Relaxed structures: I4/mcm Cr5B3(001) on P-43m Cu3VSe4(100)

2 cells of Cr5B3(001) on 2 of Cu3VSe4(100), with [1-10] along [011]; the film is strained by +2.6% and +2.6% in the plane and −1.2% along its normal. The learned potential PET-MAD placed the film on the substrate, for up to three pairs of terminations. DFT then relaxed up to 6 Å on each side of the interface, with the rest of the substrate held and the rest of the film rigid, and the same atoms of each slab alone.

The interface (36 B, 60 Cr, 24 Cu, 32 Se and 8 V atoms), relaxed in r2SCAN+rVV10:
160
Lattice="5.5464 5.5464 0 -5.5464 5.5464 0 0 0 50.4" pbc="T T F"
Cu 2.764 2.769 7.635
Se -1.466 4.08 8.728
Se 1.457 7.002 8.725
Se 1.376 1.379 8.782
Se -1.387 9.703 8.782
Cu -0.022 2.81 10.119
Cu -2.738 5.523 10.116
Cu 2.727 5.563 10.117
Cu 0.015 8.27 10.117
V 2.77 8.315 10.091
V 2.768 2.768 10.177
Se 1.412 4.126 11.494
Se -1.422 6.956 11.493
Se 4.125 6.958 11.472
Se 1.412 9.669 11.471
Cu -2.773 2.773 12.899
Cu 2.773 2.773 12.899
Se 1.415 1.415 14.315
Se -1.415 4.131 14.315
Se 4.131 4.131 14.315
Se 1.415 6.962 14.315
V -2.773 2.773 15.673
Cu 0 2.773 15.673
V 2.773 2.773 15.673
Cu -2.773 5.546 15.673
Cu 2.773 5.546 15.673
Cu 0 8.32 15.673
Se -1.415 1.415 17.031
Se -4.131 4.131 17.031
Se 1.415 4.131 17.031
Se -1.415 6.962 17.031
Cu -2.773 2.773 18.446
Cu 2.773 2.773 18.446
Se 1.415 1.415 19.861
Se -1.415 4.131 19.861
Se 4.131 4.131 19.861
Se 1.415 6.962 19.861
V -2.773 2.773 21.219
Cu 0 2.773 21.219
V 2.773 2.773 21.219
Cu -2.773 5.546 21.219
Cu 2.773 5.546 21.219
Cu 0 8.32 21.219
Se -1.415 1.415 22.577
Se -4.131 4.131 22.577
Se 1.415 4.131 22.577
Se -1.415 6.962 22.577
Cu 2.82 2.82 23.965
Cu 2.761 8.307 23.997
Se 1.421 1.42 25.303
Se -1.349 4.205 25.279
Se 4.184 4.186 25.334
Se 1.438 6.984 25.467
Cu -0.067 2.625 26.57
Cu -2.926 5.485 26.583
V 2.799 2.801 26.722
Cu 2.808 5.528 26.695
Cu -0.02 8.355 26.692
V -2.722 2.826 26.902
Cu -0.908 4.638 27.654
Se 1.42 4.086 28.199
Se 4.148 6.825 28.224
Se -1.461 6.969 28.199
Se 1.275 9.694 28.225
Cr 2.349 2.351 29.649
Cr 2.349 7.897 29.636
Cr 0.33 0.332 29.694
Cr -0.463 3.111 29.654
Cr -2.438 5.085 29.653
Cr 3.12 5.09 29.658
Cr 0.318 5.866 29.68
Cr -0.459 8.669 29.659
B 0.706 1.983 30.981
B -2.083 3.466 30.991
B 3.465 3.467 30.993
B -0.803 4.745 30.997
B 4.747 4.75 30.994
B 1.979 6.249 30.963
B -3.566 6.255 30.98
B 0.7 7.528 30.963
Cr 1.328 4.118 31.095
Cr -1.431 6.877 31.095
Cr 4.11 6.888 31.102
Cr 1.339 9.659 31.102
Cr -0.491 3.16 32.447
Cr -2.389 5.058 32.447
Cr 3.159 5.057 32.447
Cr -0.492 8.707 32.447
Cr 0.388 0.391 32.451
Cr 2.282 2.284 32.455
Cr 0.391 5.94 32.451
Cr 2.278 7.827 32.451
B 1.335 4.112 33.454
B -1.437 6.884 33.454
B 4.107 6.884 33.455
B 1.335 9.656 33.455
Cr 0.382 2.292 34.459
Cr -2.392 3.157 34.458
Cr 3.154 3.157 34.458
Cr -0.485 5.064 34.459
Cr 5.061 5.064 34.459
Cr -3.256 5.931 34.459
Cr 2.291 5.931 34.459
Cr 0.382 7.838 34.459
B 0.685 0.685 35.878
B 1.985 1.989 35.879
B -0.786 3.462 35.88
Cr 1.335 4.111 35.879
B -2.09 4.761 35.88
B 3.456 4.761 35.88
B 0.685 6.232 35.878
Cr -1.438 6.885 35.878
Cr 4.109 6.885 35.878
B 1.985 7.535 35.879
B -0.786 9.008 35.88
Cr 1.335 9.657 35.879
Cr 0.383 2.29 37.3
Cr -2.392 3.156 37.299
Cr 3.155 3.156 37.299
Cr -0.486 5.066 37.299
Cr 5.06 5.066 37.299
Cr -3.256 5.931 37.301
Cr 2.29 5.931 37.301
Cr 0.383 7.837 37.3
B 1.336 4.111 38.307
B -1.438 6.885 38.308
B 4.109 6.885 38.308
B 1.336 9.657 38.307
Cr 0.381 0.385 39.321
Cr 2.289 2.293 39.321
Cr -0.483 3.158 39.322
Cr -2.391 5.067 39.321
Cr 3.155 5.067 39.321
Cr 0.381 5.932 39.321
Cr 2.289 7.839 39.321
Cr -0.483 8.704 39.322
Cr 1.336 4.112 40.634
Cr -1.439 6.885 40.634
Cr 4.108 6.885 40.634
Cr 1.336 9.658 40.634
B 0.701 1.971 40.8
B -2.071 3.478 40.799
B 3.475 3.478 40.799
B -0.804 4.744 40.799
B 4.742 4.744 40.799
B -3.578 6.251 40.8
B 1.968 6.251 40.8
B 0.701 7.517 40.8
Cr 0.317 0.323 42.174
Cr 2.351 2.356 42.172
Cr -0.42 3.096 42.174
Cr -2.453 5.129 42.175
Cr 3.093 5.129 42.175
Cr 0.317 5.869 42.174
Cr 2.351 7.903 42.172
Cr -0.421 8.643 42.174
B 1.336 4.113 42.764
B -1.437 6.886 42.766
B 4.109 6.886 42.766
B 1.336 9.659 42.764

The strained slab of I4/mcm Cr5B3(001) alone (36 B and 60 Cr atoms), relaxed in r2SCAN+rVV10:
96
Lattice="5.5464 5.5464 0 -5.5464 5.5464 0 0 0 26.88" pbc="T T F"
Cr 0.367 0.37 6.924
Cr 2.314 2.318 6.925
Cr -0.459 3.143 6.925
Cr -2.407 5.09 6.924
Cr 3.14 5.091 6.924
Cr 0.366 5.916 6.925
Cr 2.314 7.864 6.924
Cr -0.459 8.689 6.924
B 0.696 1.988 8.217
B -2.077 3.472 8.217
B 3.469 3.473 8.217
Cr 1.341 4.117 8.17
B -0.788 4.761 8.217
B 4.758 4.761 8.217
B -3.562 6.246 8.217
B 1.985 6.246 8.217
Cr -1.433 6.89 8.169
Cr 4.114 6.89 8.169
B 0.696 7.534 8.217
Cr 1.341 9.663 8.168
Cr 0.39 0.393 9.668
Cr 2.291 2.295 9.668
Cr -0.482 3.166 9.668
Cr -2.384 5.067 9.668
Cr 3.163 5.068 9.668
Cr 0.39 5.939 9.668
Cr 2.291 7.841 9.668
Cr -0.482 8.712 9.668
B 1.34 4.117 10.661
B -1.433 6.89 10.661
B 4.114 6.89 10.661
B 1.34 9.663 10.661
Cr 0.387 2.297 11.67
Cr -2.387 3.163 11.669
Cr 3.159 3.163 11.669
Cr -0.48 5.07 11.67
Cr 5.066 5.07 11.67
Cr -3.251 5.937 11.67
Cr 2.296 5.937 11.67
Cr 0.387 7.844 11.67
B 0.69 0.691 13.089
B 1.99 1.994 13.09
B -0.781 3.468 13.091
Cr 1.34 4.117 13.09
B -2.085 4.766 13.091
B 3.461 4.766 13.091
B 0.69 6.237 13.089
Cr -1.433 6.89 13.089
Cr 4.114 6.89 13.089
B 1.99 7.541 13.09
B -0.781 9.014 13.091
Cr 1.34 9.663 13.09
Cr 0.388 2.296 14.511
Cr -2.387 3.162 14.51
Cr 3.159 3.162 14.51
Cr -0.481 5.072 14.51
Cr 5.065 5.072 14.51
Cr -3.251 5.936 14.512
Cr 2.295 5.936 14.512
Cr 0.388 7.842 14.511
B 1.34 4.117 15.518
B -1.433 6.89 15.519
B 4.114 6.89 15.519
B 1.34 9.663 15.518
Cr 0.386 0.391 16.532
Cr 2.294 2.298 16.532
Cr -0.478 3.163 16.533
Cr -2.386 5.072 16.532
Cr 3.16 5.072 16.532
Cr 0.386 5.937 16.532
Cr 2.294 7.845 16.532
Cr -0.478 8.71 16.533
Cr 1.341 4.117 17.845
Cr -1.434 6.89 17.846
Cr 4.113 6.89 17.846
Cr 1.341 9.664 17.845
B 0.706 1.976 18.011
B -2.066 3.484 18.01
B 3.48 3.484 18.01
B -0.8 4.75 18.01
B 4.747 4.75 18.01
B -3.573 6.256 18.011
B 1.973 6.256 18.011
B 0.706 7.523 18.011
Cr 0.322 0.328 19.385
Cr 2.356 2.362 19.384
Cr -0.416 3.102 19.385
Cr -2.448 5.135 19.386
Cr 3.098 5.135 19.386
Cr 0.322 5.875 19.385
Cr 2.356 7.908 19.384
Cr -0.416 8.648 19.385
B 1.341 4.119 19.975
B -1.432 6.892 19.977
B 4.114 6.892 19.977
B 1.341 9.665 19.975

The interface (36 B, 60 Cr, 24 Cu, 32 Se and 8 V atoms), relaxed in r2SCAN+rVV10:
160
Lattice="5.5464 5.5464 0 -5.5464 5.5464 0 0 0 50.4" pbc="T T F"
Cu 2.764 2.769 7.381
Se 1.376 1.379 8.528
Se -1.466 4.08 8.473
Se 1.457 7.002 8.471
Se -1.387 9.703 8.528
V 2.77 8.315 9.836
Cu -0.022 2.81 9.864
V 2.768 2.768 9.923
Cu -2.738 5.523 9.861
Cu 2.727 5.563 9.863
Cu 0.015 8.27 9.862
Se 1.412 4.126 11.239
Se -1.422 6.956 11.239
Se 4.125 6.958 11.218
Se 1.412 9.669 11.217
Cu -2.773 2.773 12.645
Cu 2.773 2.773 12.645
Se 1.415 1.415 14.06
Se -1.415 4.131 14.06
Se 4.131 4.131 14.06
Se 1.415 6.962 14.06
V -2.773 2.773 15.418
Cu 0 2.773 15.418
V 2.773 2.773 15.418
Cu -2.773 5.546 15.418
Cu 2.773 5.546 15.418
Cu 0 8.32 15.418
Se -1.415 1.415 16.776
Se -4.131 4.131 16.776
Se 1.415 4.131 16.776
Se -1.415 6.962 16.776
Cu -2.773 2.773 18.191
Cu 2.773 2.773 18.191
Se 1.415 1.415 19.607
Se -1.415 4.131 19.607
Se 4.131 4.131 19.607
Se 1.415 6.962 19.607
V -2.773 2.773 20.965
Cu 0 2.773 20.965
V 2.773 2.773 20.965
Cu -2.773 5.546 20.965
Cu 2.773 5.546 20.965
Cu 0 8.32 20.965
Se -1.415 1.415 22.323
Se -4.131 4.131 22.323
Se 1.415 4.131 22.323
Se -1.415 6.962 22.323
Cu -2.743 2.81 23.746
Cu -2.81 8.261 23.715
Se 4.143 4.153 24.998
Se 1.461 6.944 25.107
Se -1.44 4.206 25.187
Se -4.053 6.854 25.209
Cu 0.013 2.77 26.335
Cu -0.016 8.309 26.265
Cu 2.841 5.549 26.366
V 2.732 2.872 26.453
V -2.8 2.816 26.593
Cu -2.681 5.551 26.805
Se -1.265 1.325 27.765
Se 1.396 4.231 27.766
Se 1.215 9.635 27.825
Se -1.425 7.264 27.939
Cu -1.172 4.043 28.43
B -3.99 6.803 29.244
B 1.575 6.824 29.252
Cr 2.557 2.997 29.713
Cr -0.172 2.174 29.85
Cr 0.679 5.088 29.847
Cr -2.198 5.886 29.826
Cr 2.468 8.585 29.759
Cr -4.926 5.071 29.879
Cr 3.368 5.892 29.861
Cr -0.148 7.798 29.878
B -0.558 0.636 31.223
B -1.827 1.93 31.188
B 0.953 3.41 31.171
Cr -1.185 4.048 31.192
B -3.316 4.68 31.177
B 2.249 4.659 31.165
B -0.551 6.184 31.191
B -1.815 7.47 31.201
B 0.949 8.967 31.221
Cr -1.18 9.602 31.245
Cr -3.949 6.829 31.351
Cr 1.603 6.822 31.368
Cr -0.236 2.251 32.644
Cr -2.979 3.106 32.633
Cr 2.555 3.101 32.629
Cr 0.627 4.993 32.635
Cr -2.13 5.856 32.641
Cr -4.915 5 32.66
Cr 3.411 5.87 32.657
Cr -0.24 7.778 32.665
B -1.18 4.052 33.665
B -3.953 6.826 33.659
B 1.592 6.822 33.664
B -1.185 9.596 33.674
Cr -0.225 0.325 34.659
Cr -2.134 2.231 34.66
Cr 0.638 3.097 34.659
Cr -3.001 5.004 34.66
Cr 2.546 5.004 34.66
Cr -0.225 5.871 34.659
Cr -2.134 7.778 34.66
Cr 0.638 8.644 34.659
B -0.531 1.929 36.08
B -3.302 3.402 36.081
B 2.245 3.402 36.081
Cr -1.181 4.051 36.08
B -4.606 4.701 36.081
B 0.941 4.701 36.081
B -1.83 6.171 36.079
B 3.716 6.172 36.079
Cr -3.954 6.824 36.079
Cr 1.593 6.824 36.079
B -0.53 7.475 36.08
Cr -1.181 9.597 36.08
Cr -0.225 0.324 37.502
Cr -2.133 2.23 37.501
Cr 0.639 3.096 37.5
Cr -3.002 5.006 37.5
Cr 2.545 5.006 37.5
Cr -0.225 5.871 37.502
Cr -2.133 7.777 37.501
Cr 0.639 8.643 37.5
B -1.18 4.052 38.499
B -3.952 6.824 38.499
B 1.594 6.824 38.499
B -1.18 9.598 38.499
Cr -0.234 2.236 39.504
Cr -2.995 3.104 39.505
Cr 2.552 3.104 39.505
Cr -4.911 4.999 39.504
Cr 0.635 4.999 39.504
Cr -2.128 5.868 39.505
Cr 3.419 5.868 39.505
Cr -0.234 7.782 39.504
Cr -3.954 6.826 40.855
Cr 1.593 6.826 40.855
B -0.547 0.632 40.965
B -1.814 1.925 40.966
B 0.946 3.417 40.965
Cr -1.18 4.052 41.024
B -3.307 4.683 40.963
B 2.239 4.683 40.963
B -0.547 6.178 40.965
B -1.814 7.472 40.966
B 0.946 8.963 40.965
Cr -1.18 9.598 41.024
Cr -0.159 2.208 42.295
Cr -3.025 3.029 42.296
Cr 2.522 3.029 42.296
Cr -4.883 5.075 42.296
Cr 0.664 5.075 42.296
Cr -2.207 5.895 42.295
Cr 3.34 5.895 42.295
Cr -0.159 7.755 42.295
B -3.954 6.828 42.992
B 1.592 6.828 42.992

The strained slab of I4/mcm Cr5B3(001) alone (36 B and 60 Cr atoms), relaxed in r2SCAN+rVV10:
96
Lattice="5.5464 5.5464 0 -5.5464 5.5464 0 0 0 26.88" pbc="T T F"
B -3.947 6.794 6.513
B 1.6 6.794 6.513
Cr -0.133 2.2 7.239
Cr 2.552 2.981 7.239
Cr -4.899 5.061 7.239
Cr 0.648 5.061 7.239
Cr -2.214 5.842 7.239
Cr 3.333 5.842 7.239
Cr -0.133 7.747 7.239
Cr 2.552 8.527 7.239
B -0.541 0.605 8.544
B -1.805 1.891 8.544
B 0.957 3.389 8.544
B -3.304 4.653 8.544
B 2.243 4.653 8.544
B -0.541 6.152 8.544
B -1.805 7.437 8.544
B 0.957 8.936 8.544
Cr -1.173 4.021 8.553
Cr -1.173 9.568 8.553
Cr -3.946 6.794 8.659
Cr 1.6 6.794 8.659
Cr -0.229 2.211 10.017
Cr -2.984 3.077 10.017
Cr 2.563 3.077 10.017
Cr -4.909 4.966 10.017
Cr 0.637 4.966 10.017
Cr -2.118 5.831 10.017
Cr 3.429 5.831 10.017
Cr -0.229 7.757 10.017
B -1.174 4.021 11.033
B -3.946 6.794 11.017
B 1.6 6.794 11.017
B -1.174 9.568 11.033
Cr -0.218 0.295 12.02
Cr -2.127 2.202 12.02
Cr 0.645 3.067 12.019
Cr -2.994 4.974 12.02
Cr 2.553 4.974 12.02
Cr -0.218 5.841 12.02
Cr -2.127 7.748 12.02
Cr 0.645 8.614 12.019
B -0.524 1.899 13.44
B -3.295 3.372 13.441
B 2.252 3.372 13.441
Cr -1.174 4.021 13.44
B -4.599 4.671 13.441
B 0.948 4.671 13.441
B -1.823 6.142 13.439
B 3.723 6.142 13.439
Cr -3.947 6.795 13.439
Cr 1.6 6.795 13.439
B -0.523 7.445 13.44
Cr -1.174 9.568 13.44
Cr -0.218 0.294 14.862
Cr -2.126 2.2 14.861
Cr 0.646 3.066 14.86
Cr -2.995 4.976 14.86
Cr 2.552 4.976 14.86
Cr -0.218 5.841 14.862
Cr -2.126 7.747 14.861
Cr 0.646 8.613 14.86
B -1.173 4.022 15.859
B -3.945 6.794 15.859
B 1.601 6.794 15.859
B -1.173 9.568 15.859
Cr -0.227 2.206 16.864
Cr -2.988 3.075 16.865
Cr 2.559 3.075 16.865
Cr -4.904 4.97 16.864
Cr 0.642 4.97 16.864
Cr -2.121 5.838 16.865
Cr 3.426 5.838 16.865
Cr -0.227 7.753 16.864
Cr -3.946 6.796 18.215
Cr 1.6 6.796 18.215
B -0.54 0.602 18.325
B -1.807 1.895 18.326
B 0.953 3.387 18.325
B -3.3 4.653 18.324
B 2.246 4.653 18.324
B -0.54 6.148 18.325
B -1.807 7.442 18.326
B 0.953 8.934 18.325
Cr -1.173 4.022 18.384
Cr -1.173 9.569 18.384
Cr -0.152 2.178 19.655
Cr 2.529 2.999 19.656
Cr -4.876 5.045 19.656
Cr 0.671 5.045 19.656
Cr -2.2 5.865 19.655
Cr 3.347 5.865 19.655
Cr -0.152 7.725 19.655
Cr 2.529 8.545 19.656
B -3.947 6.798 20.352
B 1.6 6.798 20.352

The interface (36 B, 60 Cr, 24 Cu, 32 Se and 8 V atoms), relaxed in r2SCAN+rVV10:
160
Lattice="5.5464 5.5464 0 -5.5464 5.5464 0 0 0 50.4" pbc="T T F"
Cu 2.764 2.769 7.661
Se 1.376 1.379 8.808
Se -1.466 4.08 8.754
Se 1.457 7.002 8.751
Se -1.387 9.703 8.808
Cu -0.022 2.81 10.144
Cu -2.738 5.523 10.141
Cu 2.727 5.563 10.143
Cu 0.015 8.27 10.142
V 2.77 8.315 10.117
V 2.768 2.768 10.203
Se 1.412 4.126 11.519
Se -1.422 6.956 11.519
Se 4.125 6.958 11.498
Se 1.412 9.669 11.497
Cu -2.773 2.773 12.925
Cu 2.773 2.773 12.925
Se 1.415 1.415 14.34
Se -1.415 4.131 14.34
Se 4.131 4.131 14.34
Se 1.415 6.962 14.34
V -2.773 2.773 15.698
Cu 0 2.773 15.698
V 2.773 2.773 15.698
Cu -2.773 5.546 15.698
Cu 2.773 5.546 15.698
Cu 0 8.32 15.698
Se -1.415 1.415 17.056
Se -4.131 4.131 17.056
Se 1.415 4.131 17.056
Se -1.415 6.962 17.056
Cu -2.773 2.773 18.472
Cu 2.773 2.773 18.472
Se 1.415 1.415 19.887
Se -1.415 4.131 19.887
Se 4.131 4.131 19.887
Se 1.415 6.962 19.887
V -2.773 2.773 21.245
Cu 0 2.773 21.245
V 2.773 2.773 21.245
Cu -2.773 5.546 21.245
Cu 2.773 5.546 21.245
Cu 0 8.32 21.245
Se -1.415 1.415 22.603
Se -4.131 4.131 22.603
Se 1.415 4.131 22.603
Se -1.415 6.962 22.603
Cu -2.735 8.348 23.986
Cu 2.754 8.29 24.017
Se 1.401 1.431 25.296
Se -1.409 4.044 25.41
Se -1.356 9.685 25.389
Se 1.362 6.976 25.502
Cu -2.815 5.518 26.533
Cu 0.034 2.726 26.701
V 2.759 2.788 26.736
Cu 2.844 5.536 26.681
Cu -0.013 8.488 26.879
V -2.808 2.809 26.95
Cu 0.849 6.449 27.935
Se -1.284 1.339 28.107
Se 1.402 4.06 28.137
Se -1.534 6.816 28.067
Se -4.098 4.339 28.166
B 1.573 6.991 29.721
B -1.222 4.218 29.751
B -3.997 6.959 29.778
B -1.218 9.747 29.756
Cr -2.978 3.23 30.235
Cr 2.561 3.199 30.223
Cr -0.257 2.374 30.273
Cr -4.976 5.193 30.273
Cr 0.558 5.184 30.267
Cr -2.164 6.038 30.295
Cr 3.422 6.015 30.291
Cr -0.25 7.945 30.291
B 2.206 4.831 31.647
B -0.567 0.79 31.696
B -1.847 2.071 31.681
B 0.932 3.559 31.658
B -3.34 4.837 31.667
B -0.567 6.338 31.683
B -1.844 7.619 31.687
B 0.932 9.108 31.66
Cr -1.207 4.2 31.842
Cr 1.57 6.972 31.789
Cr -1.205 9.746 31.848
Cr -3.982 6.974 31.856
Cr -0.257 2.385 33.134
Cr -3.033 3.244 33.123
Cr 2.517 3.253 33.123
Cr -4.928 5.145 33.133
Cr 0.621 5.152 33.123
Cr -2.156 6.021 33.136
Cr 3.382 6.02 33.131
Cr -0.249 7.925 33.137
B -1.207 4.201 34.152
B -3.979 6.973 34.154
B 1.567 6.972 34.151
B -1.208 9.747 34.153
Cr -0.252 0.475 35.145
Cr -2.16 2.381 35.145
Cr 0.612 3.247 35.145
Cr -3.027 5.154 35.145
Cr 2.519 5.154 35.145
Cr -0.252 6.021 35.145
Cr -2.16 7.928 35.145
Cr 0.612 8.794 35.145
B -0.557 2.079 36.566
B -3.328 3.552 36.567
B 2.218 3.552 36.567
Cr -1.207 4.201 36.566
B -4.632 4.851 36.566
B 0.914 4.851 36.566
B -1.857 6.322 36.565
B 3.69 6.322 36.565
Cr -3.98 6.974 36.565
Cr 1.567 6.974 36.565
B -0.557 7.625 36.566
Cr -1.207 9.747 36.566
Cr -0.252 0.474 37.987
Cr -2.159 2.38 37.987
Cr 0.612 3.246 37.986
Cr -3.028 5.156 37.986
Cr 2.518 5.156 37.986
Cr -0.252 6.021 37.987
Cr -2.159 7.927 37.987
Cr 0.612 8.793 37.986
B -1.206 4.201 38.992
B -3.978 6.974 38.994
B 1.568 6.974 38.994
B -1.206 9.748 38.992
Cr -0.254 2.382 39.982
Cr -3.026 3.249 39.983
Cr 2.52 3.249 39.983
Cr -4.932 5.154 39.982
Cr 0.615 5.154 39.982
Cr -2.158 6.023 39.982
Cr 3.388 6.023 39.982
Cr -0.254 7.928 39.982
B -0.565 0.787 41.44
B -1.848 2.07 41.436
B 0.926 3.559 41.439
B -3.337 4.842 41.437
B 2.209 4.842 41.437
B -0.565 6.334 41.44
B -1.848 7.617 41.436
B 0.926 9.106 41.439
Cr -1.204 4.202 41.498
Cr -3.979 6.975 41.496
Cr 1.568 6.975 41.496
Cr -1.204 9.749 41.498
Cr -0.251 2.389 42.75
Cr -3.018 3.242 42.751
Cr 2.528 3.242 42.751
Cr -4.937 5.16 42.75
Cr 0.61 5.16 42.75
Cr -2.171 6.02 42.751
Cr 3.376 6.02 42.751
Cr -0.25 7.935 42.75

The strained slab of I4/mcm Cr5B3(001) alone (36 B and 60 Cr atoms), relaxed in r2SCAN+rVV10:
96
Lattice="5.5464 5.5464 0 -5.5464 5.5464 0 0 0 26.88" pbc="T T F"
B -1.206 4.156 6.904
B -3.979 6.929 6.904
B 1.567 6.929 6.904
B -1.206 9.702 6.904
Cr -0.178 2.411 7.529
Cr -2.953 3.129 7.529
Cr 2.594 3.129 7.529
Cr -5.006 5.183 7.529
Cr 0.54 5.183 7.529
Cr -2.234 5.901 7.529
Cr 3.312 5.901 7.529
Cr -0.178 7.957 7.529
B -0.575 0.751 8.877
B -1.838 2.014 8.878
B 0.936 3.524 8.878
B -3.348 4.787 8.878
B 2.198 4.787 8.878
B -0.575 6.298 8.878
B -1.838 7.56 8.878
B 0.936 9.071 8.878
Cr -1.206 4.156 9.044
Cr -3.979 6.929 9.044
Cr 1.567 6.929 9.044
Cr -1.206 9.702 9.044
Cr -0.252 2.337 10.357
Cr -3.025 3.201 10.357
Cr 2.521 3.201 10.357
Cr -4.934 5.11 10.357
Cr 0.613 5.11 10.357
Cr -2.16 5.975 10.357
Cr 3.386 5.975 10.357
Cr -0.252 7.883 10.357
B -1.206 4.156 11.379
B -3.979 6.929 11.379
B 1.568 6.929 11.379
B -1.206 9.703 11.379
Cr -0.251 0.429 12.367
Cr -2.159 2.336 12.367
Cr 0.613 3.202 12.366
Cr -3.027 5.109 12.367
Cr 2.52 5.109 12.367
Cr -0.251 5.976 12.367
Cr -2.159 7.883 12.367
Cr 0.612 8.748 12.366
B -0.556 2.034 13.787
B -3.328 3.507 13.788
B 2.219 3.507 13.788
Cr -1.206 4.156 13.787
B -4.632 4.805 13.788
B 0.915 4.805 13.788
B -1.856 6.276 13.786
B 3.69 6.276 13.786
Cr -3.98 6.929 13.786
Cr 1.567 6.929 13.786
B -0.556 7.58 13.787
Cr -1.206 9.702 13.787
Cr -0.251 0.429 15.209
Cr -2.159 2.335 15.208
Cr 0.613 3.201 15.207
Cr -3.028 5.111 15.207
Cr 2.519 5.111 15.207
Cr -0.251 5.976 15.209
Cr -2.159 7.881 15.208
Cr 0.613 8.747 15.207
B -1.206 4.156 16.213
B -3.978 6.929 16.216
B 1.569 6.929 16.216
B -1.206 9.702 16.213
Cr -0.253 2.337 17.203
Cr -3.026 3.204 17.204
Cr 2.521 3.204 17.204
Cr -4.931 5.109 17.203
Cr 0.615 5.109 17.203
Cr -2.158 5.978 17.204
Cr 3.388 5.978 17.204
Cr -0.254 7.883 17.203
B -0.564 0.742 18.661
B -1.848 2.025 18.658
B 0.926 3.514 18.66
Cr -1.204 4.157 18.719
B -3.337 4.796 18.659
B 2.21 4.796 18.659
B -0.564 6.288 18.661
Cr -3.978 6.93 18.718
Cr 1.568 6.93 18.718
B -1.848 7.572 18.658
B 0.926 9.06 18.66
Cr -1.204 9.704 18.719
Cr -0.25 2.343 19.972
Cr -3.018 3.197 19.973
Cr 2.529 3.197 19.973
Cr -4.936 5.115 19.972
Cr 0.61 5.115 19.972
Cr -2.17 5.975 19.972
Cr 3.376 5.975 19.972
Cr -0.25 7.89 19.972
